Relaxed structures from a DFT study of the step SiH3Cl(g) → SiH3* + Cl* (at neighbouring atoms of two dimers in one row (bare Ge and bare Ge)) on otherwise H-covered Si(001)-2×1

They can include metastable forms, forms that only their symmetry keeps from distorting, and reference structures, such as a clean host or a free molecule. Many lattices were held, and may come from another functional. Learned potentials proposed many of the starting structures, and made any amorphous part.

A slab (1 Cl, 2 Ge, 49 H and 111 Si atoms), relaxed in r2SCAN+rVV10 with the first 64 atoms held:
163
Lattice="15.3748 0 0 0 15.3748 0 0 0 22" pbc="T T F"
H 1.922 0.789 4.75
H 5.766 0.789 4.75
H 9.609 0.789 4.75
H 13.453 0.789 4.75
H 1.922 3.055 4.75
H 5.766 3.055 4.75
H 9.609 3.055 4.75
H 13.453 3.055 4.75
H 1.922 4.633 4.75
H 5.766 4.633 4.75
H 9.609 4.633 4.75
H 13.453 4.633 4.75
H 1.922 6.899 4.75
H 5.766 6.899 4.75
H 9.609 6.899 4.75
H 13.453 6.899 4.75
H 1.922 8.476 4.75
H 5.766 8.476 4.75
H 9.609 8.476 4.75
H 13.453 8.476 4.75
H 1.922 10.742 4.75
H 5.766 10.742 4.75
H 9.609 10.742 4.75
H 13.453 10.742 4.75
H 1.922 12.32 4.75
H 5.766 12.32 4.75
H 9.609 12.32 4.75
H 13.453 12.32 4.75
H 1.922 14.586 4.75
H 5.766 14.586 4.75
H 9.609 14.586 4.75
H 13.453 14.586 4.75
Si 1.922 1.922 5.718
Si 5.766 1.922 5.718
Si 9.609 1.922 5.718
Si 13.453 1.922 5.718
Si 1.922 5.766 5.718
Si 5.766 5.766 5.718
Si 9.609 5.766 5.718
Si 13.453 5.766 5.718
Si 1.922 9.609 5.718
Si 5.766 9.609 5.718
Si 9.609 9.609 5.718
Si 13.453 9.609 5.718
Si 1.922 13.453 5.718
Si 5.766 13.453 5.718
Si 9.609 13.453 5.718
Si 13.453 13.453 5.718
Si 0 1.922 7.077
Si 3.844 1.922 7.077
Si 7.687 1.922 7.077
Si 11.531 1.922 7.077
Si 0 5.766 7.077
Si 3.844 5.766 7.077
Si 7.687 5.766 7.077
Si 11.531 5.766 7.077
Si 0 9.609 7.077
Si 3.844 9.609 7.077
Si 7.687 9.609 7.077
Si 11.531 9.609 7.077
Si 0 13.453 7.077
Si 3.844 13.453 7.077
Si 7.687 13.453 7.077
Si 11.531 13.453 7.077
Si 3.877 0 8.433
Si 7.655 0 8.434
Si 11.565 0 8.432
Si 15.343 0 8.433
Si 3.873 3.842 8.43
Si 7.655 3.844 8.433
Si 11.566 3.843 8.431
Si 15.343 3.843 8.432
Si 3.876 7.687 8.433
Si 7.655 7.688 8.434
Si 11.565 7.687 8.434
Si 15.342 7.687 8.433
Si 3.874 11.532 8.431
Si 7.655 11.531 8.434
Si 11.564 11.532 8.433
Si 15.342 11.531 8.433
Si 1.922 0 9.706
Si 9.611 -0.001 9.706
Si 1.921 3.844 9.706
Si 9.613 3.842 9.704
Si 1.922 7.688 9.707
Si 9.61 7.687 9.708
Si 1.921 11.531 9.707
Si 9.61 11.533 9.708
Si 5.765 0 9.874
Si 13.454 0.001 9.873
Si 5.76 3.838 9.867
Si 13.454 3.842 9.872
Si 5.765 7.687 9.873
Si 13.453 7.686 9.874
Si 5.761 11.537 9.87
Si 13.453 11.533 9.873
Si 1.922 1.922 11.02
Si 9.611 1.921 11.018
Si 1.921 5.766 11.021
Si 9.614 5.763 11.02
Si 1.922 9.61 11.021
Si 9.614 9.61 11.022
Si 1.921 13.453 11.02
Si 9.607 13.454 11.024
Si 5.763 1.921 11.274
Si 13.453 1.921 11.275
Si 5.75 5.758 11.264
Si 13.457 5.762 11.273
Si 5.75 9.615 11.267
Si 13.456 9.611 11.272
Si 5.763 13.455 11.278
Si 13.452 13.455 11.274
Si 0.11 1.922 12.513
Si 3.733 1.922 12.514
Si 7.797 1.919 12.507
Si 11.421 1.921 12.513
Si 7.78 5.706 12.486
Si 0.111 5.765 12.514
Si 3.73 5.766 12.517
Si 11.429 5.758 12.516
Si 0.11 9.609 12.513
Si 3.73 9.61 12.52
Si 7.782 9.647 12.484
Si 11.43 9.613 12.517
Si 0.108 13.454 12.512
Si 3.732 13.453 12.515
Si 7.795 13.469 12.513
Si 11.422 13.457 12.514
Si 0.717 0 13.731
Si 3.125 0 13.732
Si 8.402 0.008 13.73
Si 10.81 0.002 13.733
Si 0.718 3.843 13.731
Si 3.125 3.843 13.733
Si 8.405 3.824 13.738
Si 10.812 3.84 13.735
Si 0.72 7.688 13.731
Si 3.128 7.687 13.738
Ge 8.411 7.677 13.676
Si 10.865 7.685 13.738
Si 0.714 11.532 13.729
Si 3.121 11.533 13.734
Si 10.84 11.536 13.739
Ge 8.389 11.54 13.813
H 0.182 0 15.123
H 3.659 0 15.125
H 7.865 0.019 15.122
H 11.345 0.003 15.126
H 0.182 3.842 15.124
H 3.66 3.843 15.126
H 7.858 3.837 15.125
H 11.348 3.839 15.128
H 0.181 7.687 15.123
H 3.661 7.687 15.13
H 11.348 7.684 15.148
H 0.178 11.532 15.122
H 3.646 11.536 15.13
H 11.391 11.536 15.126
Cl 7.573 7.695 15.712
H 6.155 10.992 16.035
Si 7.539 11.525 16.032
H 7.525 12.922 16.535
H 8.408 10.7 16.901

A slab (1 Cl, 2 Ge, 49 H and 111 Si atoms), relaxed in rev-vdW-DF2 with the first 64 atoms held:
163
Lattice="15.3748 0 0 0 15.3748 0 0 0 22" pbc="T T F"
H 1.922 0.789 4.75
H 5.766 0.789 4.75
H 9.609 0.789 4.75
H 13.453 0.789 4.75
H 1.922 3.055 4.75
H 5.766 3.055 4.75
H 9.609 3.055 4.75
H 13.453 3.055 4.75
H 1.922 4.633 4.75
H 5.766 4.633 4.75
H 9.609 4.633 4.75
H 13.453 4.633 4.75
H 1.922 6.899 4.75
H 5.766 6.899 4.75
H 9.609 6.899 4.75
H 13.453 6.899 4.75
H 1.922 8.476 4.75
H 5.766 8.476 4.75
H 9.609 8.476 4.75
H 13.453 8.476 4.75
H 1.922 10.742 4.75
H 5.766 10.742 4.75
H 9.609 10.742 4.75
H 13.453 10.742 4.75
H 1.922 12.32 4.75
H 5.766 12.32 4.75
H 9.609 12.32 4.75
H 13.453 12.32 4.75
H 1.922 14.586 4.75
H 5.766 14.586 4.75
H 9.609 14.586 4.75
H 13.453 14.586 4.75
Si 1.922 1.922 5.718
Si 5.766 1.922 5.718
Si 9.609 1.922 5.718
Si 13.453 1.922 5.718
Si 1.922 5.766 5.718
Si 5.766 5.766 5.718
Si 9.609 5.766 5.718
Si 13.453 5.766 5.718
Si 1.922 9.609 5.718
Si 5.766 9.609 5.718
Si 9.609 9.609 5.718
Si 13.453 9.609 5.718
Si 1.922 13.453 5.718
Si 5.766 13.453 5.718
Si 9.609 13.453 5.718
Si 13.453 13.453 5.718
Si 0 1.922 7.077
Si 3.844 1.922 7.077
Si 7.687 1.922 7.077
Si 11.531 1.922 7.077
Si 0 5.766 7.077
Si 3.844 5.766 7.077
Si 7.687 5.766 7.077
Si 11.531 5.766 7.077
Si 0 9.609 7.077
Si 3.844 9.609 7.077
Si 7.687 9.609 7.077
Si 11.531 9.609 7.077
Si 0 13.453 7.077
Si 3.844 13.453 7.077
Si 7.687 13.453 7.077
Si 11.531 13.453 7.077
Si 3.876 0 8.443
Si 7.655 0 8.445
Si 11.565 0 8.442
Si 15.343 0 8.443
Si 3.873 3.842 8.441
Si 7.655 3.844 8.444
Si 11.566 3.843 8.442
Si 15.343 3.843 8.443
Si 3.876 7.687 8.444
Si 7.655 7.688 8.445
Si 11.565 7.686 8.445
Si 15.343 7.687 8.444
Si 3.874 11.532 8.442
Si 7.655 11.53 8.446
Si 11.564 11.531 8.444
Si 15.342 11.531 8.444
Si 1.922 0 9.726
Si 9.612 -0.001 9.726
Si 1.922 3.844 9.727
Si 9.613 3.843 9.725
Si 1.922 7.688 9.729
Si 9.61 7.687 9.729
Si 1.922 11.531 9.728
Si 9.61 11.532 9.731
Si 5.765 0 9.891
Si 13.454 0.001 9.89
Si 5.76 3.839 9.886
Si 13.455 3.842 9.891
Si 5.766 7.687 9.893
Si 13.454 7.686 9.893
Si 5.762 11.536 9.889
Si 13.454 11.533 9.891
Si 9.611 1.921 11.049
Si 1.922 1.922 11.051
Si 1.922 5.766 11.053
Si 9.615 5.764 11.054
Si 1.923 9.609 11.054
Si 9.616 9.607 11.057
Si 1.921 13.453 11.051
Si 9.608 13.455 11.055
Si 5.764 1.921 11.3
Si 13.454 1.921 11.301
Si 5.75 5.758 11.293
Si 13.457 5.761 11.3
Si 5.75 9.615 11.295
Si 13.457 9.61 11.298
Si 5.763 13.455 11.303
Si 13.453 13.456 11.299
Si 7.794 1.919 12.546
Si 7.778 5.702 12.528
Si 7.78 9.646 12.526
Si 7.793 13.472 12.55
Si 0.107 1.922 12.552
Si 3.736 1.922 12.553
Si 11.424 1.921 12.552
Si 0.109 5.765 12.554
Si 3.733 5.765 12.559
Si 11.434 5.757 12.558
Si 0.107 9.608 12.553
Si 3.732 9.61 12.562
Si 11.436 9.612 12.56
Si 0.105 13.454 12.551
Si 3.734 13.453 12.554
Si 11.426 13.458 12.553
Ge 8.41 7.675 13.738
Si 0.713 0 13.783
Si 3.13 0 13.784
Si 8.398 0.009 13.783
Si 10.814 0.002 13.785
Si 0.713 3.842 13.784
Si 3.13 3.842 13.787
Si 8.401 3.822 13.794
Si 10.817 3.838 13.79
Si 0.716 7.687 13.785
Si 3.134 7.687 13.794
Si 10.88 7.684 13.798
Si 0.708 11.532 13.782
Si 3.124 11.534 13.788
Si 10.849 11.537 13.792
Ge 8.386 11.544 13.866
H 0.166 -0.001 15.186
H 3.677 0 15.187
H 7.849 0.019 15.184
H 11.361 0.003 15.188
H 0.165 3.842 15.186
H 3.676 3.841 15.189
H 7.842 3.833 15.189
H 11.366 3.836 15.191
H 0.164 7.687 15.185
H 3.679 7.687 15.195
H 11.378 7.683 15.217
H 0.16 11.532 15.184
H 3.661 11.537 15.193
H 11.411 11.539 15.189
Cl 7.535 7.682 15.778
H 6.121 11.007 16.088
Si 7.519 11.535 16.095
H 7.512 12.943 16.6
H 8.388 10.697 16.971

A slab (1 Cl, 2 Ge, 49 H and 111 Si atoms), relaxed in PBEsol with the first 64 atoms held:
163
Lattice="15.3748 0 0 0 15.3748 0 0 0 22" pbc="T T F"
H 1.922 0.789 4.75
H 5.766 0.789 4.75
H 9.609 0.789 4.75
H 13.453 0.789 4.75
H 1.922 3.055 4.75
H 5.766 3.055 4.75
H 9.609 3.055 4.75
H 13.453 3.055 4.75
H 1.922 4.633 4.75
H 5.766 4.633 4.75
H 9.609 4.633 4.75
H 13.453 4.633 4.75
H 1.922 6.899 4.75
H 5.766 6.899 4.75
H 9.609 6.899 4.75
H 13.453 6.899 4.75
H 1.922 8.476 4.75
H 5.766 8.476 4.75
H 9.609 8.476 4.75
H 13.453 8.476 4.75
H 1.922 10.742 4.75
H 5.766 10.742 4.75
H 9.609 10.742 4.75
H 13.453 10.742 4.75
H 1.922 12.32 4.75
H 5.766 12.32 4.75
H 9.609 12.32 4.75
H 13.453 12.32 4.75
H 1.922 14.586 4.75
H 5.766 14.586 4.75
H 9.609 14.586 4.75
H 13.453 14.586 4.75
Si 1.922 1.922 5.718
Si 5.766 1.922 5.718
Si 9.609 1.922 5.718
Si 13.453 1.922 5.718
Si 1.922 5.766 5.718
Si 5.766 5.766 5.718
Si 9.609 5.766 5.718
Si 13.453 5.766 5.718
Si 1.922 9.609 5.718
Si 5.766 9.609 5.718
Si 9.609 9.609 5.718
Si 13.453 9.609 5.718
Si 1.922 13.453 5.718
Si 5.766 13.453 5.718
Si 9.609 13.453 5.718
Si 13.453 13.453 5.718
Si 0 1.922 7.077
Si 3.844 1.922 7.077
Si 7.687 1.922 7.077
Si 11.531 1.922 7.077
Si 0 5.766 7.077
Si 3.844 5.766 7.077
Si 7.687 5.766 7.077
Si 11.531 5.766 7.077
Si 0 9.609 7.077
Si 3.844 9.609 7.077
Si 7.687 9.609 7.077
Si 11.531 9.609 7.077
Si 0 13.453 7.077
Si 3.844 13.453 7.077
Si 7.687 13.453 7.077
Si 11.531 13.453 7.077
Si 3.878 0 8.433
Si 7.653 0 8.434
Si 11.567 0 8.432
Si 15.34 0 8.433
Si 3.875 3.842 8.43
Si 7.653 3.844 8.434
Si 11.567 3.844 8.432
Si 15.34 3.843 8.432
Si 3.878 7.687 8.433
Si 7.653 7.688 8.434
Si 11.566 7.687 8.434
Si 15.34 7.687 8.433
Si 3.876 11.532 8.431
Si 7.653 11.531 8.434
Si 11.565 11.531 8.434
Si 15.34 11.532 8.433
Si 1.922 0 9.705
Si 9.611 -0.001 9.705
Si 1.921 3.843 9.705
Si 9.611 3.843 9.705
Si 1.921 7.687 9.706
Si 9.609 7.687 9.708
Si 1.921 11.531 9.705
Si 9.61 11.532 9.708
Si 5.765 0 9.875
Si 13.454 0.001 9.874
Si 5.761 3.839 9.869
Si 13.454 3.842 9.873
Si 5.766 7.687 9.875
Si 13.453 7.687 9.876
Si 5.762 11.536 9.871
Si 13.453 11.533 9.874
Si 1.921 1.921 11.021
Si 9.61 1.921 11.02
Si 1.921 5.765 11.021
Si 9.613 5.765 11.025
Si 1.921 9.61 11.021
Si 9.614 9.608 11.026
Si 1.921 13.453 11.021
Si 9.607 13.454 11.025
Si 5.763 1.921 11.274
Si 13.453 1.921 11.274
Si 5.751 5.758 11.266
Si 13.457 5.762 11.272
Si 5.751 9.615 11.267
Si 13.456 9.611 11.272
Si 5.764 13.455 11.276
Si 13.453 13.455 11.273
Si 0.108 1.922 12.511
Si 3.733 1.922 12.512
Si 7.795 1.918 12.507
Si 11.422 1.921 12.51
Si 7.779 5.708 12.493
Si 0.11 5.765 12.512
Si 3.73 5.765 12.515
Si 11.431 5.758 12.515
Si 0.109 9.609 12.511
Si 3.73 9.609 12.516
Si 7.781 9.647 12.489
Si 11.432 9.614 12.517
Si 0.107 13.454 12.511
Si 3.733 13.453 12.512
Si 7.795 13.469 12.511
Si 11.423 13.457 12.512
Si 0.721 0 13.725
Si 3.121 0 13.726
Si 8.406 0.007 13.726
Si 10.806 0.002 13.727
Si 0.721 3.843 13.726
Si 3.121 3.842 13.728
Si 8.411 3.822 13.735
Si 10.81 3.839 13.73
Si 0.723 7.687 13.725
Si 3.123 7.687 13.731
Ge 8.419 7.679 13.687
Si 10.867 7.685 13.734
Si 0.719 11.532 13.725
Si 3.119 11.532 13.727
Si 10.833 11.537 13.734
Ge 8.39 11.543 13.812
H 0.186 -0.001 15.134
H 3.655 0 15.134
H 7.871 0.012 15.133
H 11.342 0.004 15.135
H 0.185 3.842 15.134
H 3.655 3.843 15.136
H 7.866 3.834 15.138
H 11.346 3.838 15.137
H 0.185 7.687 15.132
H 3.658 7.687 15.138
H 0.184 11.532 15.133
H 3.652 11.533 15.136
H 11.386 11.537 15.135
H 11.354 7.684 15.157
Cl 7.611 7.713 15.733
H 6.138 11.028 16.041
Si 7.547 11.533 16.037
H 7.565 12.943 16.551
H 8.409 10.676 16.908
